Relaxed point defects in Bi2CdO4 (I41/amd)

Each is one defect in a periodic cell, named by the atoms that it adds and removes. Nearby atoms may have rearranged, and its site needn't be the most stable one. Unless it was free, the lattice is the bulk crystal's, which may come from another functional.

O in place of one Bi atom (Bi31Cd16O65, charge -4, atomic moments summing to 0.9 μB), relaxed in r2SCAN:
112
Lattice="-7.2884 -7.2884 -4.6655 7.2884 -7.2884 4.6655 -14.5768 0 9.331" pbc="T T T"
Cd -3.677 -5.28 -2.153
O -10.116 -8.48 -1.261
O -4.526 -8.464 -1.147
O -5.655 -5.218 -1.133
Bi -2.432 -8.729 -0.953
O -2.159 -6.565 -0.995
O -3.328 -3.56 -0.593
Bi -5.306 -10.753 -0.334
Cd -9.129 -7.053 0.066
Cd -5.618 -7.051 0.139
Bi -5.259 -3.667 0.243
O 0.06 -0.663 0.396
O -3.291 -10.645 0.595
O -2.506 -13.768 0.914
Bi -2.12 -1.258 1.006
O -5.649 -12.346 1.122
O -12.329 -8.026 1.074
O -8.954 -9.291 1.181
O -5.787 -9.316 1.211
O -4.425 -1.315 1.198
O -2.352 -7.97 1.256
Bi -12.5 -5.957 1.301
Bi -2.208 -5.878 1.269
O -10.353 -5.691 1.384
O -4.311 -5.658 1.363
O -7.389 -6.906 1.535
Bi -0.023 -8.975 2.109
Cd -3.6 -12.413 2.238
Cd -11.007 -9.299 2.312
Cd -3.72 -9.246 2.443
Bi -7.374 -8.733 2.544
Bi -7.186 -12.798 2.57
O -14.523 -6.906 2.558
O 0.059 -7.031 2.874
O 2.914 -5.835 3.339
Bi -4.959 -1.195 3.316
O 1.589 -9.39 3.434
O 5.054 -8.021 3.443
O -17.358 -6.004 3.43
O -0.017 -3.356 3.404
O -1.84 -12.423 3.546
O -13.119 -9.341 3.542
O -9.614 -7.948 3.549
O -11.857 -5.969 3.505
O -2.795 -5.881 3.509
Bi 5.048 -5.899 3.504
O -5.062 -13.668 3.565
O -1.492 -9.361 3.59
O -16.136 -9.245 3.562
O -5.134 -7.859 3.587
Bi -9.751 -5.795 3.63
Bi -4.885 -5.701 3.732
O -10.669 -10.819 4.051
O -4.031 -10.518 4.338
Bi -2.003 -3.507 4.341
Bi -12.581 -3.55 4.412
Cd 1.701 -7.223 4.607
Cd -13.122 -7.302 4.716
Cd -1.445 -7.209 4.68
Bi -2.071 -10.954 4.988
Bi -12.541 -10.928 4.957
Cd -16.55 -7.363 4.991
O -10.637 -3.801 5.147
O -4.02 -3.731 5.27
O -18.949 -6.701 5.645
Bi -19.767 -8.66 5.734
Bi -9.639 -8.662 5.743
Bi -4.906 -8.648 5.737
O -9.543 -0.774 5.738
O -9.615 -6.549 5.793
O -4.918 -6.476 5.819
O -1.455 -5.03 5.804
O -12.916 -2.042 5.845
Bi -9.472 -13.248 5.94
O -11.615 -13.084 5.941
O -11.734 -8.727 5.882
O -2.81 -8.454 5.933
O -13.116 -5.074 5.866
O -16.267 -5.069 5.965
O -17.448 -9.11 6.106
O -14.689 -7.478 6.29
O 0.096 -7.424 6.413
Bi -7.331 -1.628 6.712
Bi -7.238 -5.731 6.756
Cd -10.982 -5.278 7.035
Cd -3.529 -5.187 7.031
Cd -10.888 -2.087 6.977
Bi -14.643 -5.651 7.298
Bi -14.54 -1.493 7.437
O -7.219 -7.586 7.678
O -10.126 -8.651 8.034
O -4.321 -8.693 8.115
Bi -2.219 -8.557 8.098
O -8.792 -5.169 8.087
Bi -12.222 -8.736 8.249
O -12.398 -6.593 8.195
O -5.708 -5.178 8.173
O -12.273 -0.813 8.191
Bi -12.195 -13.231 8.308
O -2.131 -6.456 8.252
O -11.157 -3.668 8.668
Bi -9.262 -10.883 9.073
Cd -8.839 -7.285 9.352
Cd -5.597 -7.265 9.397
O -11.278 -10.86 9.595
Bi -9.291 -3.624 9.625
O -12.239 -8.061 10.406
O -8.879 -9.361 10.479
Bi -12.278 -5.934 10.477
O -10.168 -5.849 10.476
O -7.253 -6.961 11.087
Cd -10.908 -9.394 11.635

Cd in place of one O atom (Bi32Cd17O63, charge +2), loosely relaxed in r2SCAN:
112
Lattice="-7.2884 -7.2884 -4.6655 7.2884 -7.2884 4.6655 -14.5768 0 9.331" pbc="T T T"
Bi -6.932 -6.158 -2.843
O -7.419 -7.543 -1.361
O -5.715 -5.235 -1.367
O -4.408 -8.698 -1.266
Bi -2.315 -8.602 -1.063
O -2.15 -6.483 -1.068
O -3.451 -3.636 -0.549
Bi -5.367 -10.872 -0.304
Cd -9.031 -7.477 0.125
Cd -5.707 -7.302 0.072
Bi -5.414 -3.642 0.133
O -3.468 -10.886 0.574
O -5.91 -12.42 1.127
O -12.233 -8.076 1.13
O -2.537 -7.955 1.113
O -10.157 -5.832 1.07
O -2.472 -13.855 1.2
O -8.913 -9.526 1.195
O -5.835 -9.342 1.163
Bi -12.297 -5.972 1.223
Bi -2.478 -5.844 1.18
Bi -2.484 -1.412 1.162
O -4.607 -5.781 1.26
O -4.594 -1.49 1.251
Cd -1.464 -11.169 1.454
O -7.514 -7.059 1.93
Bi 0.088 -8.585 2.017
Bi -14.504 -8.924 2.084
Cd -3.971 -12.685 2.296
Cd -10.945 -9.437 2.379
Cd -3.837 -9.199 2.386
Bi -7.377 -9.012 2.671
O -14.456 -7.013 2.908
O -0.032 -6.792 3.041
Bi -9.409 -6.019 3.328
O 1.545 -9.304 3.381
O -3.039 -5.987 3.429
O -11.571 -5.903 3.369
O 2.851 -5.841 3.44
O -3.017 -1.436 3.432
O -12.997 -9.429 3.549
O -1.547 -9.253 3.452
O -5.281 -13.906 3.601
O -9.553 -8.112 3.574
O 4.972 -8.063 3.599
Bi 4.95 -5.957 3.55
Bi -5.136 -5.945 3.594
Bi -5.111 -1.454 3.591
O -5.296 -8.072 3.679
O -3.801 -11.021 3.766
O -10.618 -11 4.116
Bi -2.162 -3.716 4.379
Bi -12.478 -3.636 4.404
Cd -12.851 -7.273 4.63
Cd -16.023 -7.289 4.704
Cd -1.701 -7.274 4.687
Cd 1.531 -7.24 4.701
Bi -2.119 -10.695 4.918
Bi -12.49 -10.937 5.018
O -4.08 -3.659 5.188
O -10.574 -3.526 5.251
Bi -19.319 -8.853 5.677
O -9.343 -6.488 5.688
Bi -9.505 -13.21 5.839
O -19.308 -6.664 5.764
O -4.966 -6.54 5.818
O -15.981 -5.173 5.816
O -12.888 -5.166 5.83
O -1.725 -5.226 5.845
O -13.036 -2.128 5.841
O -9.452 -0.763 5.779
O -3.006 -8.992 5.885
O -17.241 -8.751 5.949
O -11.583 -8.619 5.901
Bi -9.464 -8.598 5.856
O -11.614 -13.174 5.96
Bi -5.211 -8.605 6.042
O -0.154 -7.573 6.365
O -14.381 -7.535 6.423
Bi -7.261 -5.617 6.732
Cd -10.8 -5.231 6.902
Cd -18.092 -5.221 7.006
Cd -10.856 -2.059 7.003
Cd -3.687 -5.252 7.089
Bi -0.152 -5.699 7.271
Bi -14.457 -5.642 7.27
Bi -14.563 -1.605 7.273
O -7.157 -7.591 7.43
O -10.027 -13.208 8.108
O -10.091 -8.616 8.094
O -4.393 -8.568 8.14
Bi -12.224 -8.529 8.096
Bi -12.127 -13.235 8.22
O -12.163 -6.418 8.223
O -8.847 -5.226 8.151
O -8.77 -2.116 8.157
O -12.223 -0.785 8.203
Bi -2.283 -8.681 8.273
O -2.239 -6.563 8.261
O -5.785 -5.194 8.285
O -11.125 -3.516 8.965
Bi -9.243 -10.92 9.068
Cd -8.865 -7.27 9.368
Cd -5.68 -7.249 9.412
Bi -9.147 -3.642 9.643
O -11.136 -10.976 9.923
O -12.313 -7.928 10.415
O -8.828 -9.382 10.53
Bi -12.199 -5.803 10.468
O -10.094 -5.824 10.625
O -7.284 -7.014 11.049
Cd -10.95 -9.325 11.611

Cd in place of one O atom (Bi32Cd17O63, charge +4), loosely relaxed in r2SCAN:
112
Lattice="-7.2884 -7.2884 -4.6655 7.2884 -7.2884 4.6655 -14.5768 0 9.331" pbc="T T T"
Bi -6.911 -5.485 -2.57
O -4.508 -8.459 -1.285
O -7.384 -7.06 -1.348
O -5.326 -4.977 -1.207
Bi -2.398 -8.66 -1.119
O -2.185 -6.501 -0.901
Bi -5.431 -10.777 -0.354
O -3.315 -10.812 -0.31
Cd -9.078 -7.458 0.061
O -3.152 -3.176 0.099
Cd -5.719 -7.183 0.181
Bi -5.172 -3.586 0.39
O -10.27 -5.748 0.939
O -2.234 -13.313 1.105
O -5.862 -12.327 1.074
O -9.106 -9.57 1.129
O -12.188 -8.183 1.093
Bi -2.387 -1.269 1.055
O -5.673 -9.307 1.22
O -2.541 -8.34 1.177
Bi -12.452 -6.084 1.31
O -4.484 -5.689 1.331
Bi -2.368 -6.194 1.378
Cd -2.273 -10.931 1.508
O -7.59 -7.155 1.765
Bi 0.352 -8.973 2.034
Cd -4.091 -13.088 2.264
Cd -10.927 -9.387 2.48
Bi -7.429 -9.068 2.623
O -14.38 -7.013 2.748
Cd -4.04 -8.901 2.828
O -0.79 -10.862 3.097
O -0.304 -7.321 3.085
O -3.603 -11.105 3.35
O 2.755 -5.793 3.306
O -3.279 -6.721 3.401
O -11.53 -6.039 3.368
Bi -9.396 -6.048 3.383
O -2.975 -1.534 3.431
O 1.813 -9.283 3.511
Bi 4.891 -5.738 3.471
Bi -5.097 -1.463 3.523
O -12.982 -9.414 3.577
O -16.019 -9.336 3.574
O -9.432 -8.142 3.615
O 4.991 -7.885 3.596
O -5.489 -13.92 3.719
Bi -5.167 -5.822 3.719
O -5.837 -8.051 3.899
O -10.614 -11.003 4.068
Bi -2.165 -3.679 4.274
Bi -12.468 -3.584 4.424
Cd 1.451 -7.153 4.576
O -4.207 -3.92 4.594
Cd -16.045 -7.313 4.726
Cd -12.834 -7.293 4.679
Bi -2.175 -11.016 4.887
Cd -1.797 -7.366 4.887
Bi -12.462 -10.957 5.024
O -10.518 -3.405 5.164
O -3.216 -9.11 5.299
O -9.371 -6.452 5.682
Bi -19.55 -8.637 5.823
O -19.625 -6.505 5.811
O -1.838 -5.224 5.806
O -12.84 -5.133 5.84
O -11.547 -13.152 5.946
Bi -9.42 -13.219 5.93
O -17.461 -8.693 5.891
O -11.524 -8.671 5.905
Bi -9.389 -8.578 5.924
O -4.919 -6.55 5.862
O -15.975 -5.19 5.864
O -12.992 -2.082 5.855
O -9.484 -0.793 5.871
Bi -5.296 -8.617 6.045
O 2.871 -8.062 6.061
O -0.116 -7.505 6.308
O -14.395 -7.537 6.355
Bi -7.218 -5.594 6.736
Bi -7.203 -1.712 6.777
Cd -18.001 -5.347 6.984
Cd -10.781 -5.207 6.953
Cd -10.909 -2.037 7.102
Bi -0.183 -5.643 7.236
Cd -3.618 -5.393 7.219
Bi -14.405 -5.67 7.276
O -7.198 -7.575 7.424
Bi -12.2 -8.611 8.064
O -10.071 -8.641 8.135
O -4.296 -8.523 8.102
Bi -12.174 -13.177 8.156
O -10.055 -13.221 8.169
O -12.188 -6.514 8.159
O -8.763 -5.178 8.159
O -12.29 -0.701 8.245
O -5.738 -5.21 8.277
O -2.071 -6.604 8.372
Bi -2.252 -8.773 8.49
O -11.143 -3.646 8.726
Bi -9.238 -10.901 9.138
Cd -8.813 -7.236 9.354
Cd -5.625 -7.244 9.407
Bi -9.265 -3.638 9.633
O -11.09 -10.939 10.082
O -12.397 -7.961 10.422
Bi -12.258 -5.813 10.373
O -8.774 -9.333 10.545
O -10.179 -5.839 10.485
O -7.213 -6.949 11.02
Cd -10.831 -9.216 11.638
Bi -7.238 -8.799 11.961

Cd in place of one O atom (Bi32Cd17O63, charge -2), loosely relaxed in r2SCAN:
112
Lattice="-7.2884 -7.2884 -4.6655 7.2884 -7.2884 4.6655 -14.5768 0 9.331" pbc="T T T"
O -7.308 -7.635 -2.602
O -5.75 -5.15 -1.31
Bi -2.419 -8.686 -1.176
O -4.55 -8.577 -1.22
O -2.288 -6.577 -1.159
O -3.303 -3.707 -0.705
Bi -5.339 -10.827 -0.183
Cd -8.704 -7.265 0.012
Cd -5.868 -7.242 0.013
Bi -5.192 -3.689 0.227
O -3.382 -10.81 0.514
O -2.324 -13.726 1.004
O -12.359 -8.045 1.091
O -2.194 -8.043 1.073
Bi -12.237 -5.928 1.103
Bi -2.265 -5.926 1.097
O -5.727 -12.441 1.196
Bi -2.136 -1.254 1.183
O -5.753 -9.379 1.336
O -10.131 -5.868 1.261
O -4.373 -5.889 1.257
O -4.318 -1.388 1.264
O -8.866 -9.378 1.374
Bi 0.013 -12.831 1.858
Bi 0.069 -8.92 2.045
Cd -7.266 -5.811 2.07
Cd -3.64 -12.458 2.3
Cd -10.98 -9.307 2.346
Cd -3.597 -9.284 2.333
Bi -7.232 -12.951 2.66
O 0.185 -6.978 2.778
Bi -7.299 -8.901 2.863
O -14.731 -7.037 2.893
O -1.532 -12.416 3.331
O -11.92 -5.897 3.395
O 2.859 -5.87 3.44
Bi 4.972 -5.895 3.445
O -2.58 -5.822 3.389
Bi -4.88 -1.366 3.449
O -4.948 -13.834 3.528
O -13.092 -9.395 3.507
O 1.577 -9.363 3.52
O -1.454 -9.32 3.511
O 5.104 -8.003 3.523
O -2.742 -1.326 3.453
O -9.764 -7.991 3.68
O -4.774 -7.947 3.653
Bi -4.716 -5.792 3.733
Bi -9.8 -5.827 3.765
O -10.697 -10.878 4.141
O -3.893 -10.892 4.054
Bi -12.629 -3.679 4.391
Bi -1.876 -3.58 4.519
Cd -16.28 -7.33 4.686
Cd -13.087 -7.319 4.663
Cd -1.474 -7.276 4.668
Cd 1.671 -7.303 4.707
Bi -1.96 -10.956 4.887
Bi -12.613 -10.937 4.947
O -10.702 -3.815 5.194
O -3.841 -3.695 5.227
O -19.584 -6.468 5.667
Bi -9.685 -8.724 5.772
Bi -4.89 -8.684 5.754
Bi -19.741 -8.573 5.845
O -16.148 -5.172 5.794
O -13.005 -2.124 5.849
O -9.59 -0.834 5.778
Bi -9.549 -13.299 5.883
O -11.679 -13.218 5.863
O -17.57 -8.71 5.916
O -11.796 -8.724 5.939
O -2.777 -8.681 5.924
O -9.591 -6.582 5.906
O -4.971 -6.548 5.889
O -13.082 -5.199 5.865
O -1.507 -5.173 5.923
O -14.662 -7.59 6.343
O 0.064 -7.544 6.379
Bi -7.346 -1.642 6.721
Bi -7.293 -5.744 6.759
Cd -18.218 -5.246 6.93
Cd -10.976 -2.1 7.004
Cd -11.026 -5.322 7.083
Cd -3.585 -5.217 7.099
Bi -14.646 -5.726 7.265
O -7.271 -7.594 7.689
Bi -12.327 -13.227 8.094
O -10.212 -13.21 8.081
O -4.36 -8.785 8.099
O -10.204 -8.695 8.106
Bi -2.256 -8.683 8.149
O -5.73 -5.16 8.141
Bi -12.301 -8.716 8.23
O -8.814 -5.187 8.199
O -8.875 -2.141 8.171
O -12.405 -0.756 8.203
O -12.471 -6.602 8.268
O -2.21 -6.57 8.268
O -11.259 -3.683 8.663
Bi -9.331 -10.914 9.018
Cd -8.91 -7.29 9.34
Cd -5.647 -7.334 9.301
Bi -9.408 -3.662 9.609
O -11.238 -10.89 9.836
O -8.814 -9.404 10.466
O -12.261 -8.104 10.454
O -10.249 -5.91 10.545
Bi -12.396 -6.003 10.589
O -7.267 -7.011 11.048
Cd -10.87 -9.361 11.684
Bi -7.285 -8.893 11.931

Cd in place of one O atom (Bi32Cd17O63, charge -4), relaxed in r2SCAN:
112
Lattice="-7.2884 -7.2884 -4.6655 7.2884 -7.2884 4.6655 -14.5768 0 9.331" pbc="T T T"
O -7.224 -7.314 -3.284
O -5.585 -5.04 -1.62
O -4.612 -8.431 -1.319
O -10.128 -8.54 -1.186
Bi -2.5 -8.805 -1.13
O -2.132 -6.64 -1.134
O -3.366 -3.57 -0.702
Bi -5.582 -10.702 -0.4
O -3.522 -10.852 -0.305
Cd -5.989 -7.042 -0.138
Cd -8.653 -7.274 -0.01
Bi -5.292 -3.547 0.099
O -3.083 -13.806 1.024
O -5.91 -12.29 1.055
O -12.235 -8.193 1.122
O -2.457 -8.171 1.073
Bi -2.321 -6.045 1.143
O -8.735 -9.468 1.241
O -5.708 -9.284 1.188
O -4.525 -5.931 1.175
Bi -2.249 -1.158 1.182
O -10.105 -6.116 1.326
Bi -9.505 -3.815 1.294
O -4.395 -1.753 1.282
Bi -12.363 -6.03 1.419
Bi 0.26 -12.495 1.464
Bi 0.066 -8.82 1.901
O 0.016 -6.737 1.923
Cd -4.051 -12.32 2.425
Cd -3.636 -9.549 2.368
Cd -10.89 -9.422 2.364
Cd 3.744 -9.202 2.402
O -14.419 -6.989 2.703
Bi -7.216 -9.105 2.763
O -7.228 -7.024 2.807
Cd -1.645 -11.403 3.269
O 2.637 -6.01 3.304
O 1.612 -9.133 3.432
O -2.842 -5.993 3.368
O -5.246 -13.897 3.508
O -1.263 -9.097 3.476
O -11.655 -6.097 3.508
Bi -5.054 -6.126 3.465
O -13.06 -9.435 3.562
O -16.107 -9.281 3.57
O 5.12 -7.9 3.607
Bi -9.436 -6.179 3.568
Bi 4.723 -5.739 3.575
Bi -4.937 -1.441 3.631
O -9.505 -8.315 3.701
O -4.854 -8.251 3.68
O -10.661 -11.038 4.012
Bi -12.489 -3.685 4.418
Bi -2.049 -3.66 4.403
Cd -12.955 -7.411 4.724
Cd -1.728 -7.347 4.726
Cd -16.398 -7.333 4.84
Cd 1.839 -7.293 4.917
Bi -12.513 -11.016 4.968
O -3.948 -3.567 5.183
O -10.596 -3.581 5.268
O -18.843 -6.604 5.552
Bi -9.426 -13.223 5.831
Bi -19.709 -8.522 5.763
O -9.524 -6.683 5.844
O -4.998 -6.566 5.783
O -1.675 -5.212 5.832
O -9.542 -0.757 5.836
O -11.542 -13.13 5.86
O -17.551 -9.014 5.93
O -11.619 -8.905 5.944
Bi -9.506 -8.783 5.93
O -12.944 -5.232 5.864
O -16.057 -5.075 5.868
O -13.082 -2.17 5.862
Bi -5.017 -8.769 5.972
O -2.859 -8.755 6.026
O -4.328 -11.032 6.075
O -14.616 -7.575 6.232
O 0.007 -7.512 6.214
Bi -7.254 -5.78 6.714
Bi -7.284 -1.672 6.767
Cd -10.906 -5.323 7.012
Cd -3.66 -5.339 7.026
Cd -10.974 -2.046 7.034
Cd -18.015 -5.199 7.054
Bi -0.075 -5.716 7.244
Bi -14.511 -5.78 7.28
O -7.272 -7.643 7.619
O -9.927 -13.167 8.019
O -10.096 -8.621 8.136
O -8.801 -5.205 8.118
O -12.384 -0.664 8.145
Bi -12.064 -13.082 8.224
O -4.388 -8.673 8.206
O -12.402 -6.675 8.15
O -2.133 -6.601 8.224
O -5.759 -5.251 8.176
Bi -12.19 -8.815 8.266
Bi -2.284 -8.748 8.325
O -11.165 -3.692 8.612
Bi -9.136 -10.858 9.056
Cd -5.656 -7.284 9.396
Cd -8.909 -7.189 9.394
O -11.161 -10.92 9.52
Bi -9.334 -3.647 9.616
O -12.123 -8.057 10.363
Bi -12.417 -5.938 10.442
O -8.873 -9.355 10.567
O -10.212 -5.761 10.614
O -7.26 -6.965 10.964
Bi -7.272 -8.769 11.987

Cd in place of one O atom (Bi32Cd17O63, charge +3, atomic moments summing to 0.6 μB), loosely relaxed in r2SCAN:
112
Lattice="-7.2884 -7.2884 -4.6655 7.2884 -7.2884 4.6655 -14.5768 0 9.331" pbc="T T T"
Bi -6.9 -5.468 -2.527
O -4.536 -8.44 -1.283
O -7.394 -7.072 -1.312
O -5.276 -4.982 -1.193
Bi -2.421 -8.694 -1.083
O -2.142 -6.507 -0.901
Bi -5.504 -10.762 -0.367
O -3.42 -10.829 -0.27
Cd -9.091 -7.474 0.059
O -3.141 -3.167 0.098
Cd -5.732 -7.169 0.198
Bi -5.168 -3.568 0.382
O -10.275 -5.777 0.941
O -2.228 -13.385 1.095
O -5.906 -12.315 1.077
O -9.123 -9.575 1.133
O -12.219 -8.181 1.08
Bi -2.368 -1.239 1.056
O -5.724 -9.296 1.212
O -2.548 -8.303 1.169
Bi -12.453 -6.084 1.305
O -4.494 -5.687 1.35
Cd -1.986 -10.933 1.368
Bi -2.368 -6.174 1.381
O -7.618 -7.148 1.803
Bi 0.346 -8.964 2.075
Cd -4.073 -12.997 2.213
Cd -10.947 -9.376 2.471
Bi -7.444 -9.072 2.634
O -14.39 -7.01 2.737
Cd -4.021 -8.935 2.763
O -0.329 -7.288 3.125
O -3.439 -11.066 3.228
O -0.637 -10.868 3.289
O 2.728 -5.831 3.297
O -3.281 -6.73 3.401
O -11.543 -6.052 3.36
Bi -9.404 -6.054 3.359
O -2.989 -1.561 3.429
O 1.856 -9.264 3.523
O -17.334 -5.934 3.499
Bi 4.869 -5.711 3.493
Bi -5.109 -1.416 3.479
O -12.992 -9.411 3.575
O -16.026 -9.33 3.571
O -9.456 -8.145 3.619
O 5.029 -7.88 3.586
O -5.439 -13.872 3.696
Bi -5.169 -5.841 3.706
O -5.804 -8.098 3.878
O -10.624 -11.002 4.053
Bi -2.189 -3.68 4.271
Bi -12.477 -3.583 4.431
Cd 1.431 -7.146 4.597
O -4.227 -3.951 4.596
Cd -16.06 -7.324 4.737
Cd -12.838 -7.298 4.684
Bi -2.146 -11.019 4.886
Cd -1.807 -7.367 4.9
Bi -12.467 -10.96 5.02
O -10.525 -3.407 5.16
O -3.202 -9.114 5.333
O -9.375 -6.456 5.682
Bi -19.563 -8.616 5.835
O -19.59 -6.486 5.804
O -1.843 -5.225 5.816
O -12.844 -5.142 5.839
Bi -9.428 -13.222 5.927
O -11.552 -13.141 5.949
O -17.479 -8.72 5.879
O -11.53 -8.685 5.91
Bi -9.397 -8.579 5.926
O -4.93 -6.569 5.86
O -15.968 -5.192 5.862
O -12.995 -2.084 5.863
O -9.492 -0.796 5.866
Bi -5.282 -8.637 6.029
O 2.879 -8.033 6.061
O -14.406 -7.546 6.344
O -0.123 -7.511 6.347
Bi -7.227 -5.61 6.729
Bi -7.212 -1.71 6.771
Cd -17.972 -5.346 7.001
Cd -10.791 -5.216 6.953
Cd -10.923 -2.025 7.102
Bi -0.195 -5.635 7.246
Cd -3.634 -5.392 7.206
Bi -14.409 -5.69 7.284
O -7.208 -7.585 7.426
Bi -12.201 -8.633 8.087
O -10.068 -8.642 8.135
O -4.31 -8.534 8.106
Bi -12.168 -13.153 8.184
O -12.204 -6.533 8.152
O -8.765 -5.179 8.153
O -12.305 -0.679 8.241
O -5.743 -5.212 8.269
O -2.099 -6.607 8.369
Bi -2.264 -8.776 8.481
O -11.15 -3.648 8.693
Bi -9.224 -10.904 9.136
Cd -8.827 -7.229 9.358
Cd -5.626 -7.242 9.405
Bi -9.286 -3.637 9.629
O -11.08 -10.945 10.065
O -12.37 -7.984 10.408
Bi -12.27 -5.836 10.386
O -8.771 -9.341 10.548
O -10.193 -5.818 10.472
O -7.221 -6.943 10.998
Cd -10.811 -9.225 11.653
Bi -7.246 -8.777 11.969

Cd in place of one O atom (Bi32Cd17O63, charge +1, atomic moments summing to 0.6 μB), loosely relaxed in r2SCAN:
112
Lattice="-7.2884 -7.2884 -4.6655 7.2884 -7.2884 4.6655 -14.5768 0 9.331" pbc="T T T"
Bi -6.998 -6.142 -2.782
O -7.378 -7.637 -1.35
O -5.715 -5.252 -1.332
O -4.382 -8.734 -1.219
Bi -2.282 -8.536 -1.073
O -2.201 -6.41 -1.074
O -3.472 -3.641 -0.487
Bi -5.342 -10.874 -0.274
Cd -9.034 -7.542 0.07
Cd -5.693 -7.313 0.1
Bi -5.458 -3.633 0.123
O -3.508 -10.87 0.732
O -5.891 -12.457 1.146
O -12.342 -8.089 1.109
O -2.546 -7.883 1.102
O -10.164 -5.941 1.061
O -2.468 -13.876 1.189
Cd -1.329 -11.061 1.238
O -8.942 -9.552 1.218
O -5.874 -9.342 1.18
Bi -12.3 -5.976 1.212
Bi -2.534 -5.77 1.152
O -4.624 -1.428 1.226
Bi -2.506 -1.433 1.157
O -4.654 -5.748 1.288
O -7.559 -7.066 1.94
Bi 0.088 -8.494 2.015
Cd -3.881 -12.585 2.329
Cd -11.009 -9.433 2.346
Cd -3.798 -9.189 2.388
Bi -7.402 -9.015 2.675
O -14.502 -7.03 2.92
O 0.004 -6.754 3.167
O 1.55 -9.314 3.334
Bi -9.401 -6.044 3.27
O -1.529 -9.236 3.391
O -3.033 -5.956 3.449
O -11.576 -5.897 3.355
O 2.928 -5.745 3.429
O -3.076 -1.506 3.422
Bi 5.023 -5.992 3.534
Bi -5.187 -1.388 3.501
O -5.208 -13.857 3.58
O -13.036 -9.428 3.579
O -9.614 -8.131 3.556
O 4.974 -8.101 3.596
O -5.246 -8.059 3.66
Bi -5.12 -5.921 3.666
O -3.913 -10.948 3.92
O -10.618 -10.95 4.142
Bi -2.163 -3.761 4.392
Bi -12.448 -3.628 4.372
Cd -12.898 -7.259 4.613
Bi -1.981 -10.89 4.721
Cd -16.065 -7.262 4.699
Cd -1.655 -7.293 4.7
Cd 1.607 -7.18 4.677
Bi -12.497 -10.935 5.025
O -4.064 -3.776 5.254
O -10.592 -3.596 5.321
Bi -19.339 -8.868 5.718
O -19.419 -6.652 5.75
O -9.286 -6.549 5.677
O -9.372 -0.774 5.74
Bi -9.504 -13.236 5.848
O -2.881 -8.899 5.814
Bi -9.518 -8.651 5.806
O -1.667 -5.267 5.845
O -16.016 -5.161 5.814
O -12.952 -5.184 5.773
O -13.028 -2.121 5.809
O -11.616 -13.26 5.932
Bi -5.012 -8.709 5.912
O -11.62 -8.566 5.902
O -4.999 -6.601 5.855
O -17.265 -8.679 5.979
O -14.435 -7.526 6.462
O -0.161 -7.613 6.582
Bi -7.27 -5.67 6.768
Cd -10.792 -5.308 6.81
Bi -7.267 -1.653 6.752
Cd -10.834 -2.043 6.943
Cd -18.147 -5.21 6.964
Cd -3.694 -5.255 7.09
Bi -0.12 -5.66 7.308
Bi -14.481 -5.611 7.25
Bi -14.545 -1.638 7.268
O -7.253 -7.545 7.673
O -10.083 -13.192 8.107
O -10.122 -8.678 8.089
O -4.313 -8.656 8.092
Bi -2.172 -8.629 8.111
Bi -12.245 -8.508 8.123
O -8.894 -5.125 8.114
Bi -12.197 -13.299 8.164
O -12.125 -6.387 8.202
O -8.854 -2.092 8.174
O -12.179 -0.851 8.217
O -2.261 -6.522 8.261
O -5.759 -5.164 8.277
Bi -9.273 -10.9 9.053
O -11.176 -3.546 9.203
Cd -8.843 -7.292 9.346
Cd -5.648 -7.303 9.352
Bi -9.14 -3.628 9.665
O -11.146 -10.934 9.95
O -12.271 -7.877 10.396
Bi -12.119 -5.728 10.414
O -8.808 -9.366 10.511
O -10.02 -5.868 10.614
O -7.227 -7.014 11.143
Cd -10.957 -9.306 11.59
